Relaxed surfaces of Sc2SbS (Pnma)

Miller indices refer to the conventional cell with roughly a = 6.7 Å, b = 4.0 Å, c = 13.2 Å. A slab's termination, or an adsorbate's site, needn't be the most stable one. Unless it was free, the lattice is the bulk crystal's, which may come from another functional.

A (102) slab (12 S, 12 Sb and 24 Sc atoms), relaxed in r2SCAN:
48
Lattice="3.995 0 0 0 18.8078 0 0 0 27.8374" pbc="T T F"
Sb 2.996 3.096 7.45
Sc 0.999 5.23 7.745
Sb 2.996 7.564 7.681
S 2.996 18.044 8.123
Sc 0.999 1.033 8.181
Sc 2.996 10.426 8.4
S 2.996 13 8.367
Sc 2.996 15.513 8.735
S 0.999 10.315 9.836
Sc 0.999 7.759 9.874
Sc 0.999 12.877 10.115
S 0.999 5.198 10.221
Sc 2.996 3.544 10.407
Sb 0.999 15.804 10.714
Sc 2.996 18.059 10.735
Sb 0.999 1.387 11.036
Sb 2.996 7.888 12.145
Sc 0.999 10.047 12.411
Sb 2.996 12.3 12.378
Sc 0.999 5.733 12.751
S 2.996 4.052 12.92
Sc 2.996 15.224 12.856
Sc 2.996 1.475 13.297
S 2.996 17.764 13.32
Sc 0.999 12.566 14.54
S 0.999 15.084 14.518
S 0.999 9.989 14.917
Sc 0.999 17.624 14.981
Sc 2.996 8.307 15.086
Sc 2.996 3.993 15.426
Sb 0.999 1.74 15.459
Sb 0.999 6.153 15.692
Sb 2.996 12.653 16.801
Sc 0.999 14.789 17.103
Sb 2.996 17.044 17.123
Sc 0.999 10.497 17.431
S 2.996 8.842 17.616
Sc 2.996 1.163 17.723
S 2.996 3.725 18.001
Sc 2.996 6.281 17.964
Sc 0.999 17.335 19.102
Sc 0.999 3.614 19.437
S 0.999 1.04 19.471
Sc 2.996 13.008 19.656
S 0.999 14.804 19.714
Sc 2.996 8.81 20.092
Sb 0.999 6.476 20.157
Sb 0.999 10.944 20.388

A (110) slab (12 S, 12 Sb and 24 Sc atoms), relaxed in r2SCAN:
48
Lattice="7.797 0 0 0 13.2059 0 0 0 27.5174" pbc="T T F"
Sc 4.31 2.998 7.935
Sb 1.904 1.769 8.285
S 5.95 1.323 8.379
Sc 7.36 3.351 9.383
Sc 7.76 0.05 9.732
Sc 3.977 0.129 9.748
Sb 4.888 4.833 9.966
S 1.018 5.297 10.053
Sb 1.992 11.357 10.482
S 5.832 11.858 10.616
Sc 2.424 3.246 10.873
Sc 2.848 6.569 11.331
Sc 6.942 6.394 11.422
Sc 7.372 10.13 11.535
S 3.902 1.43 11.874
Sb 7.754 1.951 11.888
Sb 4.976 8.437 12.154
S 0.928 7.994 12.253
Sc 5.299 3.408 12.7
Sc 1.994 0.056 12.935
Sc 5.767 13.172 12.886
Sc 2.524 9.792 12.984
Sb 2.807 4.722 13.478
S 6.823 5.187 13.603
S 3.849 11.79 13.914
Sb 0.068 11.325 14.039
Sc 0.351 3.189 14.533
Sc 4.905 6.569 14.631
Sc 0.881 6.658 14.583
Sc 5.373 10.011 14.817
S 1.947 1.391 15.264
Sb 5.696 1.834 15.364
S 6.771 8.033 15.643
Sb 2.918 8.554 15.63
Sc 3.3 3.527 15.983
Sc 3.73 12.997 16.095
Sc 0.027 13.172 16.186
Sc 0.451 9.849 16.644
S 4.84 5.255 16.901
Sb 0.883 4.754 17.036
S 1.857 11.9 17.465
Sb 5.784 11.436 17.551
Sc 2.912 6.653 17.785
Sc 6.695 6.732 17.769
Sc 3.312 9.954 18.134
S 4.722 7.926 19.138
Sb 0.971 8.372 19.233
Sc 6.362 9.601 19.583

A (013) slab (16 S, 16 Sb and 32 Sc atoms), relaxed in r2SCAN:
64
Lattice="6.6958 0 0 0 17.8335 0 0 0 26.3797" pbc="T T F"
S 0.658 2.029 7.507
S 2.69 10.946 7.507
Sb 0.674 6.056 8.113
Sb 2.674 14.973 8.113
Sc 1.59 8.846 8.284
Sc 1.758 17.763 8.284
Sc 2.244 3.483 8.776
Sc 5.817 3.613 8.833
Sc 1.104 12.4 8.776
Sc 4.227 12.53 8.833
Sb 4.054 1.215 9.206
Sb 5.99 10.132 9.206
Sc 5.16 7.25 9.637
Sc 4.884 16.167 9.637
S 3.967 5.002 9.948
S 6.077 13.919 9.948
S 2.902 8.378 10.372
S 0.445 17.294 10.372
Sc 1.805 6.104 10.961
Sc 1.542 15.021 10.961
Sb 0.659 3.336 11.237
Sb 2.689 12.253 11.237
Sc 2.254 0.838 11.644
Sc 1.094 9.755 11.644
Sc 5.586 1.008 11.762
Sc 4.458 9.925 11.762
Sb 6.117 7.427 12.282
Sb 3.927 16.344 12.282
Sc 4.923 4.643 12.372
Sc 5.121 13.56 12.372
S 3.874 2.335 13.033
S 6.17 11.251 13.033
S 2.822 5.72 13.346
S 0.526 14.636 13.346
Sc 1.773 3.411 14.008
Sc 1.575 12.328 14.008
Sb 0.579 0.628 14.097
Sb 2.769 9.544 14.097
Sc 1.11 7.046 14.617
Sc 2.238 15.963 14.617
Sc 4.442 7.216 14.736
Sc 5.602 16.133 14.736
Sb 6.037 4.718 15.143
Sb 4.007 13.635 15.143
Sc 4.89 1.95 15.419
Sc 5.153 10.867 15.419
S 6.25 8.594 16.007
S 3.793 17.51 16.007
S 2.729 3.052 16.432
S 0.619 11.969 16.432
Sc 1.536 0.805 16.743
Sc 1.812 9.721 16.743
Sb 2.642 6.839 17.174
Sb 0.706 15.756 17.174
Sc 0.879 4.441 17.546
Sc 2.469 13.358 17.546
Sc 4.452 4.571 17.604
Sc 5.592 13.488 17.604
Sc 4.938 8.125 18.095
Sc 5.106 17.042 18.095
Sb 6.022 1.998 18.267
Sb 4.021 10.915 18.267
S 6.038 6.025 18.872
S 4.006 14.942 18.872

A (210) slab (16 S, 16 Sb and 32 Sc atoms), relaxed in r2SCAN:
64
Lattice="10.4246 0 0 0 13.2059 0 0 0 24.8371" pbc="T T F"
Sb 3.295 1.904 7.362
Sb 8.507 4.699 7.362
Sc 5.908 3.15 7.703
Sc 0.696 3.453 7.703
S 4.355 7.857 8.249
S 9.567 11.952 8.249
Sc 6.482 6.612 8.284
Sc 1.269 13.197 8.284
S 7.019 1.339 8.801
S 1.806 5.264 8.801
Sc 4.807 0.214 9.427
Sc 10.019 6.389 9.427
Sb 8 8.542 9.587
Sb 2.788 11.267 9.587
Sc 5.241 9.649 9.719
Sc 0.029 10.16 9.719
Sb 0.296 1.909 10.111
Sc 2.917 3.25 10.061
Sc 8.129 3.353 10.061
Sb 5.508 4.694 10.111
Sc 3.27 6.714 10.291
Sc 8.483 13.095 10.291
S 1.061 8.008 10.792
S 6.274 11.801 10.792
S 4.038 1.438 11.455
S 9.25 5.165 11.455
Sc 1.896 0.077 11.883
Sc 7.109 6.526 11.883
Sc 2.261 9.782 12.139
Sc 7.473 10.026 12.139
Sb 4.867 8.398 12.262
Sb 10.079 11.411 12.262
Sb 7.708 1.795 12.575
Sb 2.496 4.808 12.575
Sc 10.314 3.179 12.698
Sc 5.102 3.423 12.698
Sc 0.254 6.68 12.954
Sc 5.466 13.129 12.954
S 8.537 8.041 13.382
S 3.325 11.768 13.382
S 1.089 1.405 14.045
S 6.301 5.198 14.045
Sc 9.305 0.111 14.546
Sc 4.092 6.492 14.546
Sb 1.855 8.512 14.726
Sb 7.067 11.297 14.726
Sc 9.658 9.853 14.776
Sc 4.446 9.956 14.776
Sc 7.334 3.046 15.119
Sc 2.122 3.557 15.119
Sb 4.575 1.939 15.25
Sb 9.787 4.664 15.25
Sc 7.768 6.817 15.41
Sc 2.556 12.992 15.41
S 5.556 7.942 16.036
S 0.344 11.867 16.036
Sc 6.093 0.009 16.553
S 8.22 1.254 16.588
S 3.008 5.349 16.588
Sc 0.881 6.594 16.553
Sc 6.667 9.753 17.134
Sc 1.455 10.056 17.134
Sb 9.28 8.507 17.475
Sb 4.068 11.302 17.475
